Relaxed structures: P63/mmc TaS2(0001) on I4/mcm CuAl2(110)

9 cells of TaS2(0001) on 4 of CuAl2(110), with [2-1-10] along [001]; the film is strained by −1.8% and −3.9% in the plane and +2.3% along its normal. The learned potential PET-MAD placed the film on the substrate, for up to three pairs of terminations. DFT then relaxed up to 6 Å on each side of the interface, with the rest of the substrate held and the rest of the film rigid, and the same atoms of each slab alone.

The interface (48 Al, 24 Cu, 36 S and 18 Ta atoms), relaxed in r2SCAN+rVV10:
126
Lattice="9.5824 0 0 4.7912 8.4711 0 0 0 35.84" pbc="T T F"
Al 4.783 0.748 6.69
Al 9.574 0.748 6.69
Al 4.786 3.498 6.688
Al 9.577 3.498 6.688
Al 7.179 4.984 6.69
Al 11.97 4.984 6.69
Al 7.182 7.733 6.688
Al 11.973 7.733 6.688
Al 2.391 2.121 7.939
Al 7.183 2.121 7.939
Al 4.787 6.357 7.939
Al 9.578 6.357 7.939
Cu 1.195 0.005 8.825
Cu 3.589 0.005 8.827
Cu 5.986 0.005 8.825
Cu 8.381 0.005 8.827
Cu 3.59 4.241 8.825
Cu 5.985 4.24 8.827
Cu 8.381 4.241 8.825
Cu 10.776 4.24 8.827
Al 4.786 2.123 9.528
Al 9.577 2.123 9.528
Al 7.181 6.359 9.528
Al 11.973 6.359 9.528
Al 2.392 0.781 10.923
Al 7.184 0.781 10.923
Al 2.393 3.469 10.921
Al 7.185 3.469 10.921
Al 4.788 5.017 10.923
Al 9.579 5.017 10.923
Al 4.789 7.705 10.921
Al 9.58 7.705 10.921
Al 4.791 2.118 12.248
Al 9.582 2.118 12.248
Al 7.187 6.353 12.248
Al 11.978 6.353 12.248
Cu 3.588 0 13.014
Cu 5.995 -0.001 13.019
Cu 3.6 4.247 13.017
Cu 5.98 4.25 13.017
Cu 8.379 4.23 13.003
Cu 10.784 4.23 13.006
Cu 5.981 8.46 13.035
Cu 13.184 8.464 13.048
Al 9.577 6.351 13.734
Al 2.397 2.11 13.758
Al 7.18 2.116 13.768
Al 4.799 6.362 13.911
Al 9.583 3.337 15.022
Al 4.782 0.787 15.102
Al 4.801 3.455 15.121
Al 11.999 5.05 15.07
Al 7.154 5.058 15.067
Al 7.172 7.749 15.169
Al 11.997 7.751 15.177
Al 9.582 0.654 15.257
Al 9.57 6.384 16.39
Al 2.416 2.081 16.46
Al 7.157 2.092 16.474
Al 4.79 6.391 16.697
Cu 8.38 4.23 17.019
Cu 10.775 4.227 17.012
Cu 3.614 0.032 17.185
Cu 5.959 0.031 17.191
Cu 3.584 4.194 17.22
Cu 5.991 4.193 17.214
Cu 1.235 0.035 17.517
Cu 8.337 0.037 17.508
Al 9.576 2.2 17.721
Al 7.258 6.312 17.746
Al 11.898 6.312 17.735
Al 4.797 2.142 18.186
S 4.792 0.241 19.8
S 3.182 3.159 19.812
S 6.405 3.159 19.829
S 1.567 0.25 19.871
S 8.015 0.248 19.873
S 9.583 3.086 19.893
S 7.949 5.953 19.947
S 11.215 5.955 19.938
S 4.792 5.95 19.953
Ta 4.791 2.166 21.434
Ta 1.646 2.161 21.454
Ta 7.953 2.153 21.456
Ta 3.223 4.957 21.526
Ta 6.364 4.96 21.533
Ta 9.594 4.985 21.48
Ta 4.794 7.808 21.522
Ta 8.006 7.86 21.488
Ta 11.16 7.857 21.484
S 9.583 3.098 23.02
S 1.605 0.308 23.06
S 4.792 0.321 23.061
S 7.977 0.306 23.063
S 3.21 3.084 23.061
S 6.375 3.083 23.06
S 4.787 5.94 23.114
S 7.992 5.95 23.053
S 11.177 5.953 23.052
S 3.186 1.261 26.022
S 6.38 1.261 26.022
S 9.575 1.261 26.022
S 4.783 4.085 26.022
S 7.977 4.085 26.022
S 11.172 4.085 26.022
S 6.38 6.908 26.022
S 9.575 6.908 26.022
S 12.769 6.908 26.022
Ta 1.587 2.207 27.599
Ta 4.781 2.207 27.599
Ta 7.975 2.207 27.599
Ta 3.184 5.03 27.599
Ta 6.378 5.03 27.599
Ta 9.572 5.03 27.599
Ta 4.781 7.854 27.599
Ta 7.975 7.854 27.599
Ta 11.169 7.854 27.599
S 3.183 1.257 29.186
S 6.377 1.257 29.186
S 9.571 1.257 29.186
S 4.78 4.081 29.186
S 7.974 4.081 29.186
S 11.168 4.081 29.186
S 6.377 6.904 29.186
S 9.571 6.904 29.186
S 12.765 6.904 29.186

The strained slab of P63/mmc TaS2(0001) alone (36 S and 18 Ta atoms), relaxed in r2SCAN+rVV10:
54
Lattice="9.5824 0 0 4.7912 8.4711 0 0 0 22.4" pbc="T T F"
S 1.583 0.28 6.55
S 4.777 0.28 6.55
S 7.971 0.28 6.55
S 3.18 3.104 6.55
S 6.374 3.104 6.55
S 9.568 3.104 6.55
S 4.777 5.928 6.55
S 7.971 5.928 6.55
S 11.165 5.928 6.55
Ta 1.576 2.15 8.136
Ta 4.77 2.15 8.136
Ta 7.965 2.15 8.136
Ta 3.173 4.974 8.136
Ta 6.367 4.974 8.136
Ta 9.562 4.974 8.136
Ta 4.77 7.798 8.136
Ta 7.965 7.798 8.136
Ta 11.159 7.798 8.136
S 1.582 0.281 9.713
S 4.777 0.281 9.713
S 7.971 0.281 9.713
S 3.179 3.105 9.713
S 6.374 3.105 9.713
S 9.568 3.105 9.713
S 4.777 5.928 9.713
S 7.971 5.928 9.713
S 11.165 5.928 9.713
S 3.176 1.23 12.694
S 6.37 1.23 12.694
S 9.565 1.23 12.694
S 4.774 4.054 12.694
S 7.968 4.054 12.694
S 11.162 4.054 12.694
S 6.37 6.878 12.694
S 9.565 6.878 12.694
S 12.759 6.878 12.694
Ta 1.577 2.176 14.271
Ta 4.771 2.176 14.271
Ta 7.965 2.176 14.271
Ta 3.174 5 14.271
Ta 6.368 5 14.271
Ta 9.562 5 14.271
Ta 4.771 7.824 14.271
Ta 7.965 7.824 14.271
Ta 11.159 7.824 14.271
S 3.173 1.226 15.858
S 6.367 1.226 15.858
S 9.561 1.226 15.858
S 4.77 4.05 15.858
S 7.964 4.05 15.858
S 11.158 4.05 15.858
S 6.367 6.874 15.858
S 9.561 6.874 15.858
S 12.755 6.874 15.858

The interface (48 Al, 24 Cu, 36 S and 18 Ta atoms), relaxed in r2SCAN+rVV10:
126
Lattice="9.5824 0 0 4.7912 8.4711 0 0 0 35.84" pbc="T T F"
Al 4.788 2.121 6.773
Al 9.579 2.121 6.773
Al 7.183 6.357 6.773
Al 11.975 6.357 6.773
Cu 1.197 0.002 7.211
Cu 3.594 0 7.208
Cu 5.989 0.002 7.211
Cu 8.385 0 7.208
Cu 3.593 4.237 7.211
Cu 5.99 4.236 7.208
Cu 8.384 4.237 7.211
Cu 10.781 4.236 7.208
Al 2.395 2.119 7.921
Al 7.186 2.119 7.921
Al 4.791 6.355 7.921
Al 9.582 6.355 7.921
Al 4.79 0.754 9.313
Al 9.581 0.754 9.313
Al 4.79 3.489 9.312
Al 9.581 3.489 9.312
Al 7.186 4.99 9.313
Al 11.977 4.99 9.313
Al 7.185 7.725 9.312
Al 11.976 7.725 9.312
Al 2.396 2.118 10.647
Al 7.187 2.118 10.647
Al 4.792 6.354 10.647
Al 9.583 6.354 10.647
Cu 1.198 0 11.399
Cu 3.593 0 11.399
Cu 5.989 0 11.399
Cu 8.385 0 11.399
Cu 3.593 4.236 11.399
Cu 5.989 4.236 11.399
Cu 8.385 4.236 11.399
Cu 10.78 4.236 11.399
Al 4.791 2.118 12.169
Al 9.582 2.118 12.169
Al 7.187 6.353 12.169
Al 11.978 6.353 12.169
Al 4.786 5.085 13.449
Al 7.188 0.734 13.534
Al 2.39 0.75 13.536
Al 2.39 3.428 13.461
Al 7.208 3.413 13.455
Al 9.59 5.034 13.464
Al 9.592 7.711 13.523
Al 4.796 7.762 13.561
Al 4.801 2.12 14.794
Al 9.587 2.067 14.825
Al 7.168 6.394 14.812
Al 12.009 6.394 14.815
Cu 3.599 4.263 15.495
Cu 5.999 4.262 15.487
Cu 8.402 4.208 15.553
Cu 10.782 4.21 15.571
Cu 3.591 0.014 15.677
Cu 6.005 0.009 15.683
Cu 1.183 0.026 15.79
Cu 8.405 0.023 15.795
Al 9.582 6.312 16.328
Al 2.451 2.174 16.371
Al 7.145 2.175 16.368
Al 4.799 6.306 16.454
Al 7.189 4.976 17.546
Al 4.785 0.994 17.618
Al 9.59 3.305 17.572
Al 4.823 3.551 17.583
Al 11.998 4.944 17.57
Al 7.29 7.529 17.659
Al 11.9 7.5 17.66
Al 9.574 0.672 18.119
S 3.145 4.313 19.745
S 6.404 4.316 19.719
S 9.569 4.291 19.746
S 1.617 1.453 19.814
S 7.934 1.458 19.795
S 4.777 7.149 19.751
S 4.773 1.386 19.911
S 7.963 7.192 19.864
S 11.167 7.192 19.852
Ta 9.564 0.534 21.436
Ta 7.978 3.34 21.379
Ta 11.152 3.339 21.391
Ta 4.779 3.364 21.375
Ta 6.35 6.181 21.387
Ta 9.57 6.162 21.393
Ta 12.782 6.189 21.392
Ta 3.155 0.538 21.518
Ta 6.408 0.539 21.506
S 3.18 4.298 22.945
S 6.367 4.295 22.944
S 1.55 1.506 23.029
S 4.778 1.517 23.03
S 7.994 1.511 23.025
S 9.56 4.299 22.96
S 4.775 7.118 22.988
S 7.964 7.084 23.001
S 11.162 7.091 22.999
S 3.168 2.443 25.956
S 6.362 2.443 25.956
S 9.557 2.443 25.956
S 4.765 5.266 25.956
S 7.96 5.266 25.956
S 11.154 5.266 25.956
S 6.362 8.09 25.956
S 9.557 8.09 25.956
S 12.751 8.09 25.956
Ta 3.166 0.565 27.533
Ta 6.36 0.565 27.533
Ta 9.554 0.565 27.533
Ta 4.763 3.388 27.533
Ta 7.957 3.388 27.533
Ta 11.151 3.388 27.533
Ta 6.36 6.212 27.533
Ta 9.554 6.212 27.533
Ta 12.748 6.212 27.533
S 3.165 2.439 29.12
S 6.359 2.439 29.12
S 9.553 2.439 29.12
S 4.762 5.262 29.12
S 7.956 5.262 29.12
S 11.15 5.262 29.12
S 6.359 8.086 29.12
S 9.553 8.086 29.12
S 12.747 8.086 29.12
